Relaxed structures from a DFT study of P on Ge's site at the perfect screw dislocation in Ge (Fd-3m)

They can include metastable forms and reference structures, such as a clean host or a free molecule. Learned potentials proposed many of the starting structures, and made any amorphous part.

The defect in the dipole's cell (Ge575P, net moment 0.8 μB), relaxed in r2SCAN:
576
Lattice="21.2816 -19.7002 2.0054 20.7081 19.7002 -2.014 0 0 16.0607" pbc="T T T"
Ge 30.152 10.28 -0.967
Ge 13.865 6.901 -0.659
Ge 27.811 7.04 -0.712
Ge 13.869 9.359 -0.729
Ge 27.825 9.491 -0.735
Ge 16.187 10.199 -0.584
Ge 23.17 10.287 -0.55
Ge 16.188 12.658 -0.562
Ge 25.484 13.595 -0.596
Ge 18.551 6.133 -0.481
Ge 25.502 6.195 -0.525
Ge 20.863 6.98 -0.462
Ge 20.854 9.439 -0.515
Ge 23.166 12.747 -0.512
Ge 18.501 13.502 -0.483
Ge 18.481 15.961 -0.364
Ge 18.588 3.676 -0.331
Ge 20.787 16.817 -0.331
Ge 20.726 19.272 -0.091
Ge 16.451 0.376 -0.025
Ge 40.825 0.396 -0.037
Ge 14.194 -0.48 0.061
Ge 5.843 0.476 0.075
Ge 36.089 3.611 0.095
P 32.246 3.862 0.106
Ge 25.757 -3.658 0.414
Ge 14.118 -2.942 0.382
Ge 30.118 0.547 0.365
Ge 5.717 2.924 0.353
Ge 28.077 -2.808 0.563
Ge 8.049 3.671 0.611
Ge 11.837 -3.872 0.673
Ge 8.048 6.15 0.723
Ge 11.821 -6.291 0.759
Ge 30.456 -6.969 0.864
Ge 10.358 9.42 1.002
Ge 31.312 9.565 1.032
Ge 9.462 -6.964 1.098
Ge 10.362 6.953 1.084
Ge 31.255 7.145 1.064
Ge 32.769 -6.162 1.211
Ge 12.694 10.196 1.228
Ge 32.757 -3.677 1.304
Ge 28.935 6.315 1.314
Ge 26.664 10.303 1.32
Ge 7.067 -2.77 1.439
Ge 12.758 2.794 1.404
Ge 15.051 6.102 1.4
Ge 17.363 9.395 1.439
Ge 24.342 9.474 1.444
Ge 26.669 12.769 1.364
Ge 15.001 13.505 1.412
Ge 35.079 -2.899 1.513
Ge 28.786 3.894 1.454
Ge 17.371 6.937 1.499
Ge 24.342 7.015 1.492
Ge 19.678 10.24 1.489
Ge 19.671 12.698 1.519
Ge 21.984 13.544 1.518
Ge 4.754 -3.638 1.56
Ge 15.075 3.641 1.561
Ge 22.032 6.164 1.557
Ge 21.957 16.001 1.646
Ge 10.763 -0.567 1.675
Ge 19.759 2.851 1.714
Ge 26.571 2.911 1.661
Ge 22.062 3.705 1.7
Ge 34.964 -0.424 1.751
Ge 26.626 0.446 1.933
Ge 37.302 0.363 1.899
Ge 17.543 -0.457 2.044
Ge 24.37 -0.41 2.01
Ge 2.298 0.436 1.965
Ge 12.979 0.369 1.977
Ge 19.843 0.398 1.993
Ge 6.982 -0.336 2.105
Ge 20.07 -16.85 2.23
Ge 37.16 2.809 2.173
Ge 22.367 -15.987 2.272
Ge 22.231 -3.708 2.307
Ge 17.596 -2.914 2.282
Ge 22.327 -13.529 2.418
Ge 19.951 -7.01 2.439
Ge 22.265 -6.164 2.449
Ge 15.29 -3.756 2.391
Ge 24.535 -2.855 2.353
Ge 4.552 3.741 2.37
Ge 17.664 -12.78 2.463
Ge 24.64 -12.685 2.5
Ge 17.644 -10.317 2.525
Ge 24.634 -10.225 2.538
Ge 19.962 -9.469 2.477
Ge 15.301 -6.212 2.53
Ge 15.343 -13.637 2.552
Ge 26.954 -6.922 2.618
Ge 10.628 -2.89 2.62
Ge 26.95 -9.38 2.68
Ge 29.304 -3.652 2.694
Ge 9.209 3.011 2.743
Ge 32.269 3.911 2.664
Ge 12.97 -9.482 2.757
Ge 12.987 -7.033 2.754
Ge 29.291 -6.125 2.812
Ge 9.109 0.602 3.038
Ge 30.085 0.629 2.999
Ge 32.475 6.311 2.97
Ge 30.14 10.331 3.104
Ge 33.975 -7.048 3.216
Ge 8.292 -6.117 3.184
Ge 11.55 6.112 3.161
Ge 8.315 -3.645 3.29
Ge 31.611 -2.887 3.346
Ge 30.049 3.05 3.329
Ge 11.557 3.643 3.315
Ge 13.863 9.398 3.289
Ge 27.818 9.517 3.326
Ge 13.873 6.931 3.362
Ge 27.796 7.062 3.369
Ge 16.186 10.219 3.42
Ge 16.176 12.682 3.432
Ge 25.481 13.582 3.411
Ge 36.264 -3.724 3.528
Ge 18.545 6.123 3.533
Ge 25.49 6.211 3.512
Ge 20.853 9.432 3.498
Ge 23.168 10.278 3.466
Ge 23.165 12.737 3.5
Ge 18.495 13.515 3.526
Ge 3.551 -2.839 3.625
Ge 16.268 2.815 3.629
Ge 20.858 6.973 3.553
Ge 18.473 15.975 3.642
Ge 38.582 -2.91 3.652
Ge 18.579 3.664 3.685
Ge 25.476 3.754 3.668
Ge 20.78 16.824 3.68
Ge 23.194 2.889 3.752
Ge 38.532 -0.451 3.868
Ge 27.953 -0.34 3.89
Ge 33.94 0.399 3.898
Ge 40.835 0.4 3.941
Ge 20.704 19.279 3.94
Ge 3.39 -0.395 3.962
Ge 21.002 -0.428 4.033
Ge 16.312 0.368 3.998
Ge 23.284 0.433 4.008
Ge 13.993 -0.494 4.112
Ge 5.646 0.46 4.054
Ge 18.801 -16.033 4.221
Ge 23.533 -16.811 4.25
Ge 18.763 -3.735 4.307
Ge 21.068 -2.882 4.284
Ge 31.751 -0.566 4.305
Ge 36.038 3.655 4.291
Ge 18.832 -13.578 4.445
Ge 21.15 -12.728 4.435
Ge 18.789 -6.193 4.441
Ge 25.739 -3.644 4.425
Ge 14.117 -2.94 4.398
Ge 33.706 2.835 4.373
Ge 5.725 2.922 4.367
Ge 25.81 -13.503 4.509
Ge 21.136 -10.266 4.486
Ge 23.456 -9.422 4.53
Ge 16.474 -7.031 4.523
Ge 23.45 -6.96 4.482
Ge 28.055 -2.777 4.547
Ge 14.148 -12.781 4.629
Ge 16.478 -9.49 4.55
Ge 25.77 -6.112 4.58
Ge 28.131 -12.686 4.686
Ge 14.16 -10.325 4.7
Ge 28.129 -10.229 4.702
Ge 11.783 -3.68 4.652
Ge 7.999 3.86 4.665
Ge 11.777 -6.157 4.767
Ge 8.004 6.279 4.753
Ge 30.464 -6.986 4.885
Ge 30.458 -9.446 4.959
Ge 31.306 7.043 5.044
Ge 10.364 9.427 5.019
Ge 31.336 9.49 5.044
Ge 10.358 6.968 5.091
Ge 9.45 -6.918 5.155
Ge 32.818 -6.293 5.212
Ge 32.827 -3.871 5.284
Ge 29.002 6.192 5.32
Ge 12.692 10.209 5.273
Ge 7.078 -2.814 5.424
Ge 15.051 6.088 5.412
Ge 17.363 9.396 5.443
Ge 26.641 10.335 5.35
Ge 26.649 12.787 5.394
Ge 15.015 13.485 5.435
Ge 35.102 -2.917 5.545
Ge 12.773 2.755 5.45
Ge 28.974 3.717 5.463
Ge 17.369 6.934 5.511
Ge 24.33 7.02 5.522
Ge 24.332 9.479 5.47
Ge 19.681 10.24 5.501
Ge 19.674 12.701 5.525
Ge 21.99 13.549 5.528
Ge 4.76 -3.659 5.562
Ge 15.087 3.621 5.582
Ge 22.022 6.17 5.58
Ge 9.082 0.552 5.681
Ge 19.744 2.854 5.739
Ge 26.666 2.925 5.667
Ge 22.042 3.713 5.735
Ge 21.966 16.009 5.651
Ge 35.181 -0.442 5.824
Ge 37.448 0.376 5.938
Ge 26.82 0.475 5.92
Ge 17.538 -0.46 6.011
Ge 6.866 -0.385 5.969
Ge 24.506 -0.393 6.022
Ge 2.296 0.434 6.025
Ge 19.82 0.399 5.985
Ge 12.866 0.326 6.145
Ge 20.005 -16.847 6.201
Ge 37.252 2.819 6.242
Ge 22.327 -15.997 6.257
Ge 22.244 -3.693 6.326
Ge 17.588 -2.914 6.289
Ge 22.325 -13.539 6.428
Ge 15.285 -3.763 6.411
Ge 24.556 -2.841 6.379
Ge 4.542 3.738 6.366
Ge 17.654 -12.757 6.477
Ge 24.641 -12.695 6.513
Ge 17.648 -10.298 6.541
Ge 19.966 -9.457 6.496
Ge 19.958 -6.998 6.458
Ge 15.303 -6.219 6.538
Ge 22.274 -6.153 6.467
Ge 15.333 -13.593 6.584
Ge 24.63 -10.237 6.551
Ge 26.948 -6.953 6.625
Ge 9.212 2.879 6.608
Ge 12.974 -9.488 6.739
Ge 26.956 -9.42 6.686
Ge 12.979 -7.029 6.719
Ge 29.271 -3.665 6.675
Ge 32.491 3.65 6.688
Ge 29.273 -6.135 6.818
Ge 10.629 -3.017 6.787
Ge 31.732 -0.613 6.943
Ge 32.523 6.12 6.915
Ge 10.732 -0.608 7.066
Ge 30.16 10.278 7.11
Ge 8.267 -6.104 7.232
Ge 31.622 -3.027 7.215
Ge 11.529 6.105 7.168
Ge 33.975 -7.034 7.282
Ge 11.517 3.633 7.295
Ge 27.817 7.049 7.329
Ge 13.871 9.359 7.298
Ge 27.826 9.498 7.308
Ge 8.274 -3.64 7.351
Ge 30.2 2.9 7.436
Ge 13.866 6.901 7.37
Ge 16.19 10.197 7.432
Ge 16.193 12.653 7.444
Ge 25.481 13.599 7.445
Ge 36.286 -3.758 7.54
Ge 25.511 6.2 7.517
Ge 20.852 9.442 7.519
Ge 23.168 10.29 7.49
Ge 23.162 12.751 7.523
Ge 18.504 13.501 7.539
Ge 3.571 -2.841 7.629
Ge 18.55 6.137 7.553
Ge 20.862 6.983 7.577
Ge 38.592 -2.917 7.675
Ge 16.285 2.824 7.661
Ge 18.588 3.679 7.714
Ge 25.53 3.744 7.679
Ge 18.489 15.959 7.653
Ge 20.793 16.817 7.69
Ge 33.877 0.324 7.811
Ge 23.227 2.891 7.757
Ge 38.554 -0.464 7.928
Ge 20.739 19.272 7.925
Ge 3.531 -0.392 7.98
Ge 20.982 -0.425 8.024
Ge 27.854 -0.389 8.04
Ge 16.452 0.377 8.009
Ge 23.282 0.432 7.979
Ge 40.833 0.4 7.981
Ge 14.195 -0.48 8.095
Ge 5.848 0.471 8.101
Ge 23.516 -16.807 8.247
Ge 18.858 -16.021 8.258
Ge 18.756 -3.73 8.319
Ge 21.062 -2.879 8.296
Ge 30.071 0.56 8.321
Ge 36.087 3.621 8.338
Ge 21.152 -12.723 8.444
Ge 25.751 -3.665 8.442
Ge 14.119 -2.942 8.416
Ge 5.722 2.92 8.371
Ge 18.837 -13.567 8.452
Ge 25.811 -13.505 8.531
Ge 21.141 -10.265 8.499
Ge 23.459 -9.423 8.543
Ge 16.466 -7.034 8.541
Ge 23.45 -6.963 8.498
Ge 18.781 -6.19 8.456
Ge 33.78 2.741 8.535
Ge 14.145 -12.776 8.65
Ge 16.473 -9.493 8.57
Ge 25.771 -6.127 8.591
Ge 28.07 -2.819 8.587
Ge 8.051 3.669 8.633
Ge 14.146 -10.308 8.718
Ge 28.124 -10.214 8.747
Ge 11.839 -3.874 8.707
Ge 28.123 -12.667 8.752
Ge 11.825 -6.294 8.796
Ge 8.048 6.147 8.751
Ge 30.46 -6.977 8.893
Ge 30.461 -9.442 8.975
Ge 31.359 6.947 9.022
Ge 10.357 9.415 9.033
Ge 31.367 9.417 9.045
Ge 10.362 6.949 9.112
Ge 9.468 -6.966 9.159
Ge 32.777 -6.179 9.242
Ge 32.784 -3.702 9.336
Ge 28.997 6.28 9.312
Ge 12.693 10.186 9.259
Ge 12.754 2.792 9.434
Ge 29.023 3.863 9.42
Ge 15.048 6.104 9.43
Ge 26.67 10.299 9.362
Ge 26.669 12.766 9.402
Ge 15.023 13.445 9.44
Ge 7.066 -2.775 9.482
Ge 17.366 6.942 9.529
Ge 24.353 7.013 9.533
Ge 17.358 9.401 9.467
Ge 24.345 9.474 9.482
Ge 19.673 10.243 9.52
Ge 19.666 12.7 9.549
Ge 21.978 13.548 9.55
Ge 4.749 -3.635 9.595
Ge 35.127 -2.973 9.56
Ge 15.068 3.641 9.593
Ge 22.04 6.166 9.595
Ge 10.761 -0.568 9.71
Ge 26.736 2.917 9.674
Ge 21.952 16.005 9.677
Ge 35.042 -0.533 9.803
Ge 19.772 2.855 9.758
Ge 22.083 3.706 9.753
Ge 37.35 0.352 9.94
Ge 24.383 -0.401 10.043
Ge 2.309 0.436 9.987
Ge 12.978 0.367 10.01
Ge 19.847 0.4 10.03
Ge 26.644 0.451 9.965
Ge 17.545 -0.457 10.078
Ge 6.979 -0.338 10.14
Ge 20.069 -16.843 10.217
Ge 37.358 2.807 10.228
Ge 22.367 -15.984 10.272
Ge 22.237 -3.702 10.337
Ge 17.597 -2.915 10.314
Ge 22.323 -13.528 10.443
Ge 15.29 -3.762 10.424
Ge 24.543 -2.848 10.382
Ge 4.562 3.741 10.384
Ge 17.659 -12.769 10.494
Ge 24.637 -12.685 10.527
Ge 19.965 -9.464 10.509
Ge 19.955 -7.004 10.47
Ge 22.269 -6.16 10.48
Ge 15.34 -13.615 10.593
Ge 17.648 -10.308 10.558
Ge 24.633 -10.226 10.567
Ge 26.955 -6.924 10.647
Ge 15.302 -6.219 10.563
Ge 26.95 -9.382 10.708
Ge 29.314 -3.657 10.716
Ge 10.626 -2.894 10.654
Ge 12.987 -9.504 10.785
Ge 12.989 -7.052 10.787
Ge 29.294 -6.13 10.838
Ge 9.202 3.01 10.772
Ge 32.614 3.601 10.834
Ge 30.105 0.592 10.962
Ge 32.572 6.071 10.953
Ge 9.107 0.602 11.073
Ge 30.189 10.218 11.125
Ge 8.299 -6.134 11.237
Ge 11.546 6.11 11.192
Ge 33.979 -7.061 11.25
Ge 8.316 -3.654 11.335
Ge 30.254 2.987 11.341
Ge 11.551 3.641 11.343
Ge 13.861 9.395 11.324
Ge 27.842 9.479 11.349
Ge 31.631 -2.905 11.363
Ge 13.869 6.929 11.394
Ge 27.845 7.02 11.378
Ge 25.477 13.583 11.442
Ge 36.313 -3.811 11.549
Ge 25.528 6.194 11.537
Ge 20.848 9.434 11.528
Ge 16.186 10.208 11.46
Ge 23.163 10.281 11.496
Ge 16.181 12.665 11.48
Ge 23.16 12.74 11.532
Ge 18.541 6.127 11.563
Ge 20.856 6.975 11.582
Ge 18.495 13.507 11.563
Ge 38.607 -2.933 11.681
Ge 3.546 -2.835 11.659
Ge 16.262 2.813 11.658
Ge 18.571 3.667 11.713
Ge 25.595 3.739 11.692
Ge 18.477 15.965 11.684
Ge 20.78 16.821 11.719
Ge 23.273 2.889 11.783
Ge 38.579 -0.477 11.895
Ge 27.981 -0.352 11.91
Ge 34.057 0.278 11.929
Ge 3.386 -0.391 11.994
Ge 16.309 0.365 12.029
Ge 23.301 0.434 12.043
Ge 40.872 0.39 11.969
Ge 20.709 19.275 11.983
Ge 13.991 -0.5 12.143
Ge 21.014 -0.424 12.066
Ge 5.642 0.463 12.086
Ge 23.548 -16.809 12.253
Ge 18.934 -16.027 12.261
Ge 18.767 -3.735 12.338
Ge 21.073 -2.88 12.315
Ge 31.796 -0.571 12.264
Ge 36.259 3.624 12.292
Ge 14.114 -2.948 12.429
Ge 5.716 2.925 12.397
Ge 18.841 -13.572 12.474
Ge 25.811 -13.503 12.535
Ge 21.155 -12.721 12.467
Ge 21.142 -10.261 12.518
Ge 23.453 -6.957 12.512
Ge 18.79 -6.194 12.473
Ge 25.746 -3.644 12.453
Ge 16.481 -9.497 12.587
Ge 23.461 -9.418 12.561
Ge 16.476 -7.037 12.556
Ge 25.773 -6.111 12.609
Ge 28.064 -2.785 12.569
Ge 34.05 2.663 12.594
Ge 14.174 -12.799 12.67
Ge 28.131 -12.688 12.714
Ge 14.167 -10.342 12.739
Ge 28.128 -10.232 12.731
Ge 11.781 -3.694 12.683
Ge 7.993 3.859 12.696
Ge 11.78 -6.175 12.794
Ge 8.001 6.279 12.784
Ge 30.46 -6.993 12.915
Ge 30.455 -9.452 12.989
Ge 31.375 6.838 13.081
Ge 10.356 6.966 13.123
Ge 10.36 9.426 13.051
Ge 31.378 9.353 13.088
Ge 9.475 -6.997 13.181
Ge 32.814 -6.307 13.244
Ge 32.826 -3.889 13.315
Ge 12.689 10.207 13.307
Ge 15.047 6.087 13.443
Ge 29.027 6.153 13.354
Ge 26.649 10.319 13.363
Ge 26.654 12.775 13.413
Ge 7.073 -2.807 13.455
Ge 12.766 2.754 13.479
Ge 29.142 3.686 13.492
Ge 17.366 6.933 13.545
Ge 24.34 7.013 13.534
Ge 17.36 9.395 13.485
Ge 24.335 9.473 13.489
Ge 19.678 10.239 13.534
Ge 15.014 13.464 13.49
Ge 4.756 -3.657 13.595
Ge 35.148 -3.055 13.558
Ge 15.08 3.619 13.61
Ge 22.027 6.168 13.6
Ge 19.672 12.699 13.563
Ge 21.987 13.549 13.561
Ge 9.078 0.554 13.714
Ge 26.781 2.909 13.719
Ge 22.052 3.709 13.737
Ge 21.964 16.009 13.69
Ge 35.269 -0.635 13.808
Ge 19.749 2.852 13.753
Ge 37.484 0.343 13.949
Ge 17.536 -0.464 14.04
Ge 6.86 -0.379 14.003
Ge 19.82 0.396 14.011
Ge 26.858 0.461 13.953
Ge 24.528 -0.392 14.055
Ge 2.298 0.435 14.064
Ge 20.115 -16.854 14.226
Ge 12.862 0.324 14.172
Ge 37.452 2.808 14.23
Ge 22.399 -15.995 14.285
Ge 17.586 -2.92 14.319
Ge 15.282 -3.771 14.442
Ge 22.251 -3.692 14.356
Ge 24.565 -2.84 14.409
Ge 4.548 3.741 14.409
Ge 22.338 -13.537 14.457
Ge 17.662 -12.763 14.521
Ge 24.649 -12.69 14.542
Ge 19.97 -9.457 14.529
Ge 19.961 -6.998 14.49
Ge 22.278 -6.151 14.498
Ge 15.348 -13.631 14.623
Ge 17.652 -10.304 14.579
Ge 24.634 -10.233 14.581
Ge 15.298 -6.231 14.569
Ge 9.205 2.88 14.643
Ge 26.958 -9.418 14.717
Ge 26.948 -6.953 14.655
Ge 29.264 -3.666 14.702
Ge 12.972 -9.509 14.766
Ge 12.974 -7.045 14.752
Ge 29.27 -6.135 14.848
Ge 10.628 -3.019 14.812
Ge 31.704 -0.609 14.901
Ge 10.73 -0.61 15.094
Ge 8.271 -6.116 15.231
Ge 31.609 -3.017 15.231
Ge 33.989 2.633 15.178
Ge 11.528 6.105 15.2
Ge 32.465 6.124 15.201
Ge 33.97 -7.036 15.319
Ge 11.514 3.633 15.326
Ge 8.276 -3.649 15.365
Ge 36.286 -3.783 15.604
Ge 38.588 -2.927 15.717
Ge 3.568 -2.84 15.663
Ge 33.907 0.22 15.651
Ge 16.283 2.822 15.683
Ge 30.092 2.932 15.686
Ge 25.509 3.737 15.668
Ge 23.21 2.883 15.759
Ge 38.545 -0.473 15.967
Ge 3.527 -0.391 16.019
Ge 20.979 -0.431 16.05
Ge 23.281 0.426 16.001
Ge 27.885 -0.372 16.086
Ge 23.526 -16.808 16.3
Ge 19 -16.024 16.275
Ge 18.752 -3.737 16.348
Ge 21.059 -2.886 16.324
Ge 18.862 -13.573 16.484
Ge 21.168 -12.718 16.477
Ge 21.15 -10.261 16.531
Ge 23.455 -6.959 16.529
Ge 18.774 -6.2 16.486
Ge 25.813 -13.502 16.564
Ge 16.457 -9.515 16.604
Ge 23.465 -9.418 16.574
Ge 16.456 -7.049 16.572
Ge 25.775 -6.122 16.622
Ge 14.116 -12.82 16.707
Ge 28.125 -12.665 16.784
Ge 14.116 -10.331 16.753
Ge 28.125 -10.211 16.779
Ge 30.46 -9.437 17.007
